Relaxed surfaces of SnSi35C36 (P3m1)

Miller indices refer to the conventional cell with roughly a = 9.2 Å, c = 10.1 Å. A slab's termination, or an adsorbate's site, needn't be the most stable one. Unless it was free, the lattice is the bulk crystal's, which may come from another functional.

A (10-10) slab (72 C, 70 Si and 2 Sn atoms), relaxed in r2SCAN+rVV10 with the first 48 atoms held:
144
Lattice="9.1848 0 0 0 10.0412 0 0 0 28.4305" pbc="T T F"
Si 3.053 5.021 12.443
Si 6.131 5.021 12.443
C 3.049 6.896 12.444
C 6.135 6.896 12.444
Si 3.056 10.034 12.421
Si 6.129 10.034 12.421
C 0 1.881 12.45
C 3.066 1.886 12.453
C 6.119 1.886 12.453
Si 0 5.015 12.45
C 0 6.905 12.45
Si 0 10.036 12.45
C 4.592 9.35 13.163
Si 1.531 2.504 13.334
Si 7.654 2.504 13.334
Si 4.592 2.561 13.315
C 1.53 4.39 13.334
C 4.592 4.434 13.319
C 7.655 4.39 13.334
Si 1.53 7.528 13.333
Si 4.592 7.498 13.303
Si 7.655 7.528 13.333
C 1.535 9.418 13.336
C 7.65 9.418 13.336
Sn 4.592 0.016 15.102
C 1.535 1.886 15.104
C 7.65 1.886 15.104
C 4.592 2.093 15.102
Si 1.52 5.021 15.098
Si 4.592 5.033 15.102
Si 7.664 5.021 15.098
C 1.519 6.896 15.094
C 4.592 6.93 15.102
C 7.666 6.896 15.094
Si 1.503 10.034 15.111
Si 7.682 10.034 15.111
Si 0 2.506 15.987
Si 3.045 2.561 15.995
Si 6.14 2.561 15.995
C 0 4.39 15.987
C 3.049 4.434 15.993
C 6.136 4.434 15.993
Si 0 7.529 15.983
Si 3.035 7.498 16.001
Si 6.15 7.498 16.001
C 0 9.415 15.986
C 2.914 9.35 16.071
C 6.271 9.35 16.071
Sn 0 9.979 6.726
C 3.065 1.82 7.175
C 6.12 1.82 7.175
C 3.071 6.833 7.17
C 6.113 6.833 7.17
C 0 6.852 7.211
C 0 1.898 7.275
Si 3.081 0.101 7.384
Si 6.104 0.101 7.384
Si 0 5.126 7.372
Si 3.072 5.124 7.361
Si 6.113 5.124 7.361
Si 4.592 2.448 7.924
Si 1.565 2.478 7.941
Si 7.62 2.478 7.941
Si 1.558 7.467 7.937
Si 4.592 7.472 7.918
Si 7.626 7.467 7.937
C 4.592 4.325 7.981
C 1.544 4.352 7.986
C 7.641 4.352 7.986
C 1.61 9.318 7.999
C 7.575 9.318 7.999
C 4.592 9.352 7.975
Si 4.592 0.002 9.803
C 1.522 1.88 9.775
C 4.592 1.881 9.777
C 7.663 1.88 9.775
Si 1.533 5.031 9.81
Si 4.592 5.03 9.806
Si 7.651 5.031 9.81
C 1.532 6.9 9.786
C 4.592 6.908 9.778
C 7.653 6.9 9.786
Si 1.508 10.04 9.756
Si 7.677 10.04 9.756
C 3.042 9.415 10.643
C 6.143 9.415 10.643
Si 0 2.492 10.662
Si 3.063 2.489 10.658
Si 6.121 2.489 10.658
C 0 4.385 10.668
C 3.062 4.382 10.667
C 6.123 4.382 10.667
Si 0 7.517 10.66
Si 3.058 7.521 10.658
Si 6.126 7.521 10.658
C 0 9.408 10.663
C 0 1.874 17.772
C 3.059 1.876 17.766
C 6.126 1.876 17.766
Si 0 5.003 17.776
Si 3.057 5.008 17.787
Si 6.127 5.008 17.787
C 0 6.899 17.772
C 3.058 6.891 17.789
C 6.126 6.891 17.789
Si 0 10.02 17.786
Si 3.031 10.016 17.807
Si 6.154 10.016 17.807
Si 1.529 2.516 18.641
Si 4.592 2.514 18.635
Si 7.656 2.516 18.641
Si 4.592 7.539 18.64
C 1.527 4.392 18.662
C 4.592 4.389 18.655
C 7.657 4.392 18.662
Si 1.527 7.539 18.65
Si 7.658 7.539 18.65
C 1.515 9.415 18.698
C 4.592 9.417 18.655
C 7.67 9.415 18.698
C 1.529 1.816 20.473
C 4.592 1.816 20.464
C 7.656 1.816 20.473
Si 1.529 4.957 20.514
Si 4.592 4.956 20.507
Si 7.656 4.957 20.514
C 1.528 6.838 20.476
C 4.592 6.837 20.467
C 7.657 6.838 20.476
Si 1.522 9.975 20.538
Si 4.592 9.976 20.513
Si 7.663 9.975 20.538
Si 0 2.61 21.088
Si 3.062 2.607 21.083
Si 6.123 2.607 21.083
Si 0 7.628 21.105
Si 3.063 7.627 21.087
Si 6.122 7.627 21.087
C 3.062 4.324 21.244
C 6.123 4.324 21.244
C 0 4.326 21.253
C 0 9.344 21.296
C 3.064 9.344 21.254
C 6.121 9.344 21.254

A (10-10) slab (72 C, 70 Si and 2 Sn atoms), relaxed in r2SCAN+rVV10 with the first 48 atoms held:
144
Lattice="9.1848 0 0 0 10.0412 0 0 0 28.4517" pbc="T T F"
C 0 1.882 12.472
C 3.062 1.886 12.467
C 6.123 1.886 12.467
Si 0 5.018 12.472
Si 3.059 5.021 12.483
Si 6.125 5.021 12.483
C 0 6.907 12.472
C 3.062 6.896 12.486
C 6.123 6.896 12.486
Si 0 10.035 12.472
Si 3.039 10.034 12.492
Si 6.146 10.034 12.492
Si 1.53 2.506 13.355
Si 4.592 2.504 13.356
Si 7.655 2.506 13.355
C 1.529 4.39 13.355
C 4.592 4.39 13.357
C 7.655 4.39 13.355
Si 1.533 7.529 13.357
Si 4.592 7.528 13.357
Si 7.652 7.529 13.357
C 1.53 9.415 13.356
C 4.592 9.418 13.352
C 7.655 9.415 13.356
C 1.526 1.886 15.126
C 4.592 1.881 15.124
C 7.658 1.886 15.126
Si 1.539 5.021 15.116
Si 4.592 5.015 15.124
Si 7.646 5.021 15.116
C 1.543 6.896 15.117
C 4.592 6.905 15.124
C 7.642 6.896 15.117
Si 1.536 10.034 15.094
Si 4.592 10.036 15.124
Si 7.648 10.034 15.094
C 0 9.35 15.837
Si 3.062 2.504 16.007
Si 6.123 2.504 16.007
Si 0 2.561 15.988
C 0 4.434 15.992
C 3.062 4.39 16.007
C 6.123 4.39 16.007
Si 0 7.498 15.977
Si 3.063 7.528 16.007
Si 6.122 7.528 16.007
C 3.058 9.418 16.01
C 6.127 9.418 16.01
C 0 1.813 7.221
C 3.059 1.838 7.201
C 6.126 1.838 7.201
C 0 6.835 7.207
C 3.038 6.817 7.174
C 6.146 6.817 7.174
Si 3.038 0.111 7.263
Si 6.147 0.111 7.263
Si 0 0.097 7.378
Si 0 5.118 7.376
Si 3.046 5.11 7.359
Si 6.139 5.11 7.359
C 4.592 9.294 7.657
Si 4.592 7.442 7.847
Si 4.592 2.5 7.913
Si 1.532 7.469 7.937
Si 7.653 7.469 7.937
Si 1.529 2.449 7.958
Si 7.655 2.449 7.958
C 1.526 4.324 7.999
C 7.659 4.324 7.999
C 4.592 4.363 7.964
C 1.541 9.354 7.981
C 7.644 9.354 7.981
Sn 4.592 10.038 9.736
Si 1.508 0.004 9.825
Si 7.677 0.004 9.825
C 1.536 1.884 9.806
C 7.648 1.884 9.806
C 4.592 2.082 9.776
Si 1.521 5.033 9.82
Si 7.663 5.033 9.82
Si 4.592 5.052 9.809
C 1.521 6.898 9.788
C 4.592 6.945 9.771
C 7.664 6.898 9.788
Si 0 2.491 10.685
Si 3.052 2.541 10.686
Si 6.133 2.541 10.686
C 0 4.383 10.691
C 3.053 4.426 10.693
C 6.131 4.426 10.693
Si 0 7.516 10.677
Si 3.038 7.487 10.691
Si 6.147 7.487 10.691
C 0 9.409 10.683
C 2.925 9.346 10.761
C 6.26 9.346 10.761
C 3.057 1.878 17.797
C 6.128 1.878 17.797
C 0 2.084 17.793
Si 0 5.022 17.802
Si 3.072 5.008 17.795
Si 6.113 5.008 17.795
C 0 6.928 17.804
C 3.074 6.89 17.788
C 6.111 6.89 17.788
Sn 0 10.035 17.813
Si 3.092 10.019 17.819
Si 6.093 10.019 17.819
Si 4.592 2.515 18.664
Si 1.548 2.573 18.672
Si 7.637 2.573 18.672
C 1.545 4.437 18.693
C 4.592 4.39 18.683
C 7.64 4.437 18.693
Si 1.563 7.51 18.689
Si 4.592 7.54 18.665
Si 7.622 7.51 18.689
C 4.592 9.413 18.705
C 1.688 9.354 18.797
C 7.497 9.354 18.797
C 1.535 1.817 20.491
C 4.592 1.812 20.497
C 7.65 1.817 20.491
Si 4.592 4.961 20.534
C 1.538 6.839 20.524
C 4.592 6.845 20.497
C 7.646 6.839 20.524
Si 1.536 4.966 20.55
Si 7.649 4.966 20.55
Si 1.564 9.973 20.591
Si 4.592 9.97 20.576
Si 7.621 9.973 20.591
Si 0 2.604 21.107
Si 3.065 2.608 21.113
Si 6.12 2.608 21.113
Si 0 7.635 21.116
Si 3.069 7.631 21.148
Si 6.116 7.631 21.148
C 0 4.32 21.265
C 3.066 4.324 21.276
C 6.119 4.324 21.276
C 0 9.353 21.28
C 3.078 9.346 21.361
C 6.106 9.346 21.361

A (10-10) slab (108 C, 105 Si and 3 Sn atoms), relaxed in r2SCAN+rVV10 with the first 95 atoms held:
216
Lattice="9.1848 0 0 0 10.0412 0 0 0 36.3848" pbc="T T F"
Si 1.531 2.504 13.334
Si 7.654 2.504 13.334
Si 4.592 2.561 13.315
C 1.53 4.39 13.334
C 4.592 4.434 13.319
C 7.655 4.39 13.334
Si 1.53 7.528 13.333
Si 4.592 7.498 13.303
Si 7.655 7.528 13.333
C 1.535 9.418 13.336
C 7.65 9.418 13.336
Sn 4.592 0.016 15.102
C 1.535 1.886 15.104
C 7.65 1.886 15.104
C 4.592 2.093 15.102
Si 1.52 5.021 15.098
Si 4.592 5.033 15.102
Si 7.664 5.021 15.098
C 1.519 6.896 15.094
C 4.592 6.93 15.102
C 7.666 6.896 15.094
Si 1.503 10.034 15.111
Si 7.682 10.034 15.111
Si 0 2.506 15.987
Si 3.045 2.561 15.995
Si 6.14 2.561 15.995
C 0 4.39 15.987
C 3.049 4.434 15.993
C 6.136 4.434 15.993
Si 0 7.529 15.983
Si 3.035 7.498 16.001
Si 6.15 7.498 16.001
C 0 9.415 15.986
C 2.914 9.35 16.071
C 6.271 9.35 16.071
C 3.062 1.886 17.748
C 6.123 1.886 17.748
C 0 1.882 17.753
Si 0 5.018 17.753
Si 3.059 5.021 17.764
Si 6.125 5.021 17.764
C 0 6.907 17.753
C 3.062 6.896 17.767
C 6.123 6.896 17.767
Si 0 10.035 17.753
Si 3.039 10.034 17.773
Si 6.146 10.034 17.773
Si 1.53 2.506 18.636
Si 4.592 2.504 18.637
Si 7.655 2.506 18.636
C 1.529 4.39 18.636
C 4.592 4.39 18.638
C 7.655 4.39 18.636
Si 1.533 7.529 18.638
Si 4.592 7.528 18.638
Si 7.652 7.529 18.638
C 1.53 9.415 18.636
C 4.592 9.418 18.633
C 7.655 9.415 18.636
C 1.526 1.886 20.407
C 4.592 1.881 20.405
C 7.658 1.886 20.407
Si 1.539 5.021 20.397
Si 4.592 5.015 20.405
Si 7.646 5.021 20.397
C 1.543 6.896 20.398
C 4.592 6.905 20.405
C 7.642 6.896 20.398
Si 1.536 10.034 20.375
Si 4.592 10.036 20.405
Si 7.648 10.034 20.375
C 0 9.35 21.118
Si 3.062 2.504 21.288
Si 6.123 2.504 21.288
Si 0 2.561 21.269
C 0 4.434 21.273
C 3.062 4.39 21.288
C 6.123 4.39 21.288
Si 0 7.498 21.257
Si 3.063 7.528 21.288
Si 6.122 7.528 21.288
C 3.058 9.418 21.291
C 6.127 9.418 21.291
C 3.073 6.896 23.049
C 6.112 6.896 23.049
Sn 0 0.016 23.056
C 3.057 1.886 23.059
C 6.128 1.886 23.059
C 0 2.093 23.056
Si 0 5.033 23.056
Si 3.072 5.021 23.052
Si 6.113 5.021 23.052
C 0 6.93 23.056
Si 3.09 10.034 23.066
Si 6.095 10.034 23.066
Sn 0 9.986 6.708
C 3.065 1.825 7.163
C 6.12 1.825 7.163
C 3.071 6.837 7.158
C 6.113 6.837 7.158
C 0 6.855 7.199
C 0 1.904 7.262
Si 3.08 0.106 7.369
Si 6.104 0.106 7.369
Si 0 5.129 7.361
Si 3.072 5.128 7.351
Si 6.112 5.128 7.351
Si 1.565 2.483 7.93
Si 4.592 2.453 7.914
Si 7.62 2.483 7.93
Si 1.558 7.471 7.924
Si 4.592 7.477 7.906
Si 7.627 7.471 7.924
C 4.592 4.329 7.973
C 1.544 4.356 7.978
C 7.641 4.356 7.978
C 1.608 9.323 7.981
C 7.577 9.323 7.981
C 4.592 9.356 7.96
Si 1.506 0.004 9.738
Si 7.679 0.004 9.738
Si 4.592 0.007 9.787
C 1.522 1.885 9.763
C 4.592 1.886 9.767
C 7.663 1.885 9.763
Si 1.533 5.036 9.801
Si 4.592 5.035 9.797
Si 7.652 5.036 9.801
C 1.531 6.904 9.774
C 4.592 6.913 9.767
C 7.654 6.904 9.774
Si 3.063 2.494 10.648
Si 6.122 2.494 10.648
Si 0 7.521 10.65
Si 3.058 7.524 10.647
Si 6.127 7.524 10.647
C 0 9.411 10.649
C 3.038 9.417 10.62
C 6.146 9.417 10.62
Si 0 2.497 10.653
C 0 4.39 10.661
C 3.062 4.387 10.659
C 6.123 4.387 10.659
C 0 1.884 12.44
C 3.063 1.889 12.439
C 6.122 1.889 12.439
Si 0 5.021 12.444
Si 3.052 5.027 12.435
Si 6.132 5.027 12.435
C 0 6.909 12.439
C 3.049 6.901 12.432
C 6.136 6.901 12.432
Si 0 10.038 12.434
Si 3.045 10.037 12.39
Si 6.14 10.037 12.39
C 4.592 9.354 13.134
Si 4.592 7.534 23.948
Si 4.592 2.51 23.951
Si 1.548 2.564 23.959
Si 7.637 2.564 23.959
C 1.545 4.437 23.958
C 4.592 4.394 23.951
C 7.64 4.437 23.958
Si 1.56 7.505 23.968
Si 7.625 7.505 23.968
C 4.592 9.42 23.958
C 1.685 9.357 24.05
C 7.5 9.357 24.05
C 1.534 1.883 25.731
C 4.592 1.88 25.736
C 7.651 1.883 25.731
Si 4.592 5.008 25.738
C 4.592 6.905 25.735
Si 1.535 5.013 25.75
Si 7.65 5.013 25.75
C 1.534 6.896 25.753
C 7.651 6.896 25.753
Si 1.562 10.024 25.778
Si 4.592 10.026 25.753
Si 7.623 10.024 25.778
Si 0 2.521 26.6
Si 3.064 2.523 26.606
Si 6.121 2.523 26.606
C 0 4.396 26.619
C 3.065 4.399 26.626
C 6.12 4.399 26.626
Si 0 7.546 26.605
Si 3.066 7.546 26.616
Si 6.119 7.546 26.616
C 0 9.424 26.624
C 3.079 9.422 26.668
C 6.106 9.422 26.668
C 0 1.822 28.43
C 3.064 1.823 28.439
C 6.121 1.823 28.439
C 0 6.844 28.432
C 3.065 6.845 28.441
C 6.12 6.845 28.441
Si 0 4.963 28.471
Si 3.064 4.964 28.478
Si 6.121 4.964 28.478
Si 0 9.983 28.482
Si 3.071 9.982 28.507
Si 6.114 9.982 28.507
Si 1.53 2.614 29.049
Si 7.655 2.614 29.049
Si 4.592 2.617 29.054
Si 1.53 7.634 29.054
Si 4.592 7.635 29.073
Si 7.655 7.634 29.054
C 1.53 4.331 29.209
C 4.592 4.333 29.218
C 7.655 4.331 29.209
C 1.529 9.351 29.224
C 7.656 9.351 29.224
C 4.592 9.351 29.267

A (10-10) slab (108 C, 105 Si and 3 Sn atoms), relaxed in r2SCAN+rVV10 with the first 96 atoms held:
216
Lattice="9.1848 0 0 0 10.0412 0 0 0 36.406" pbc="T T F"
Si 1.53 2.506 13.355
Si 4.592 2.504 13.356
Si 7.655 2.506 13.355
C 1.529 4.39 13.355
C 4.592 4.39 13.357
C 7.655 4.39 13.355
Si 1.533 7.529 13.357
Si 4.592 7.528 13.357
Si 7.652 7.529 13.357
C 1.53 9.415 13.356
C 4.592 9.418 13.352
C 7.655 9.415 13.356
C 1.526 1.886 15.126
C 4.592 1.881 15.124
C 7.658 1.886 15.126
Si 1.539 5.021 15.116
Si 4.592 5.015 15.124
Si 7.646 5.021 15.116
C 1.543 6.896 15.117
C 4.592 6.905 15.124
C 7.642 6.896 15.117
Si 1.536 10.034 15.094
Si 4.592 10.036 15.124
Si 7.648 10.034 15.094
C 0 9.35 15.837
Si 3.062 2.504 16.007
Si 6.123 2.504 16.007
Si 0 2.561 15.988
C 0 4.434 15.992
C 3.062 4.39 16.007
C 6.123 4.39 16.007
Si 0 7.498 15.977
Si 3.063 7.528 16.007
Si 6.122 7.528 16.007
C 3.058 9.418 16.01
C 6.127 9.418 16.01
Sn 0 0.016 17.775
C 3.057 1.886 17.778
C 6.128 1.886 17.778
C 0 2.093 17.775
Si 0 5.033 17.775
Si 3.072 5.021 17.772
Si 6.113 5.021 17.772
C 0 6.93 17.775
C 3.073 6.896 17.768
C 6.112 6.896 17.768
Si 3.09 10.034 17.785
Si 6.095 10.034 17.785
Si 4.592 2.506 18.66
Si 1.548 2.561 18.669
Si 7.637 2.561 18.669
C 1.544 4.434 18.666
C 4.592 4.39 18.661
C 7.641 4.434 18.666
Si 1.558 7.498 18.674
Si 4.592 7.529 18.657
Si 7.627 7.498 18.674
C 1.679 9.35 18.744
C 4.592 9.415 18.66
C 7.506 9.35 18.744
C 1.531 1.886 20.421
C 4.592 1.882 20.426
C 7.654 1.886 20.421
Si 1.533 5.021 20.437
Si 4.592 5.018 20.426
Si 7.652 5.021 20.437
C 1.53 6.896 20.44
C 4.592 6.907 20.426
C 7.655 6.896 20.44
Si 1.553 10.034 20.446
Si 4.592 10.035 20.426
Si 7.631 10.034 20.446
Si 0 2.504 21.31
Si 3.063 2.506 21.31
Si 6.122 2.506 21.31
C 0 4.39 21.311
C 3.063 4.39 21.309
C 6.122 4.39 21.309
Si 0 7.528 21.312
Si 3.06 7.529 21.311
Si 6.125 7.529 21.311
C 0 9.418 21.306
C 3.062 9.415 21.31
C 6.123 9.415 21.31
Si 3.056 10.034 23.049
Si 6.129 10.034 23.049
C 0 1.881 23.078
C 3.066 1.886 23.081
C 6.119 1.886 23.081
Si 0 5.015 23.078
Si 3.053 5.021 23.071
Si 6.131 5.021 23.071
C 0 6.905 23.078
C 3.049 6.896 23.072
C 6.135 6.896 23.072
Si 0 10.036 23.078
C 0 1.816 7.212
C 3.059 1.841 7.191
C 6.126 1.841 7.191
C 0 6.837 7.196
C 3.038 6.819 7.162
C 6.147 6.819 7.162
Si 3.038 0.114 7.252
Si 6.147 0.114 7.252
Si 3.045 5.113 7.35
Si 6.14 5.113 7.35
Si 0 0.1 7.368
Si 0 5.12 7.368
C 4.592 9.296 7.643
Si 4.592 7.444 7.835
Si 4.592 2.504 7.903
Si 1.531 7.471 7.927
Si 7.653 7.471 7.927
Si 1.529 2.452 7.95
Si 7.656 2.452 7.95
C 1.526 4.327 7.992
C 7.659 4.327 7.992
C 4.592 4.366 7.955
C 1.541 9.357 7.971
C 7.644 9.357 7.971
Sn 4.592 0.001 9.721
Si 1.507 0.008 9.815
Si 7.678 0.008 9.815
C 1.536 1.888 9.798
C 7.649 1.888 9.798
C 4.592 2.086 9.766
Si 1.521 5.036 9.812
Si 7.664 5.036 9.812
Si 4.592 5.056 9.799
C 1.521 6.901 9.778
C 4.592 6.948 9.759
C 7.664 6.901 9.778
Si 0 2.494 10.68
Si 3.052 2.544 10.678
Si 6.133 2.544 10.678
C 0 4.386 10.685
C 3.054 4.429 10.684
C 6.131 4.429 10.684
Si 0 7.519 10.668
Si 3.039 7.49 10.68
Si 6.146 7.49 10.68
C 2.926 9.349 10.748
C 6.259 9.349 10.748
C 0 9.412 10.674
C 0 1.884 12.465
C 3.064 1.889 12.455
C 6.121 1.889 12.455
Si 0 5.022 12.466
Si 3.061 5.024 12.472
Si 6.124 5.024 12.472
C 0 6.911 12.461
C 3.063 6.9 12.47
C 6.121 6.9 12.47
Si 0 10.038 12.462
Si 3.045 10.038 12.473
Si 6.139 10.038 12.473
C 4.592 9.357 23.809
Si 4.592 7.505 23.943
Si 1.531 2.507 23.971
Si 7.654 2.507 23.971
Si 4.592 2.561 23.955
C 1.53 4.393 23.971
C 4.592 4.436 23.959
C 7.654 4.393 23.971
Si 1.529 7.532 23.972
Si 7.655 7.532 23.972
C 1.535 9.421 23.981
C 7.65 9.421 23.981
C 1.535 1.881 25.76
C 7.65 1.881 25.76
C 4.592 2.086 25.758
Si 1.52 5.01 25.757
Si 4.592 5.025 25.764
Si 7.665 5.01 25.757
C 1.519 6.892 25.751
C 4.592 6.932 25.768
C 7.666 6.892 25.751
Si 1.5 10.022 25.784
Sn 4.592 10.039 25.781
Si 7.685 10.022 25.784
Si 0 2.518 26.628
Si 3.044 2.576 26.636
Si 6.141 2.576 26.636
C 0 4.393 26.647
Si 0 7.543 26.629
C 3.048 4.441 26.657
C 6.137 4.441 26.657
Si 3.029 7.513 26.654
Si 6.156 7.513 26.654
C 0 9.416 26.672
C 2.904 9.357 26.764
C 6.281 9.357 26.764
C 0 1.814 28.46
C 3.058 1.82 28.455
C 6.127 1.82 28.455
Si 0 4.963 28.498
Si 3.057 4.968 28.514
Si 6.128 4.968 28.514
C 0 6.847 28.46
C 3.054 6.841 28.488
C 6.131 6.841 28.488
Si 0 9.971 28.542
Si 3.028 9.975 28.557
Si 6.157 9.975 28.557
Si 1.528 2.61 29.077
Si 4.592 2.606 29.071
Si 7.657 2.61 29.077
Si 1.523 7.633 29.112
Si 4.592 7.638 29.081
Si 7.662 7.633 29.112
C 1.527 4.326 29.24
C 4.592 4.323 29.23
C 7.658 4.326 29.24
C 4.592 9.356 29.247
C 1.514 9.348 29.328
C 7.671 9.348 29.328
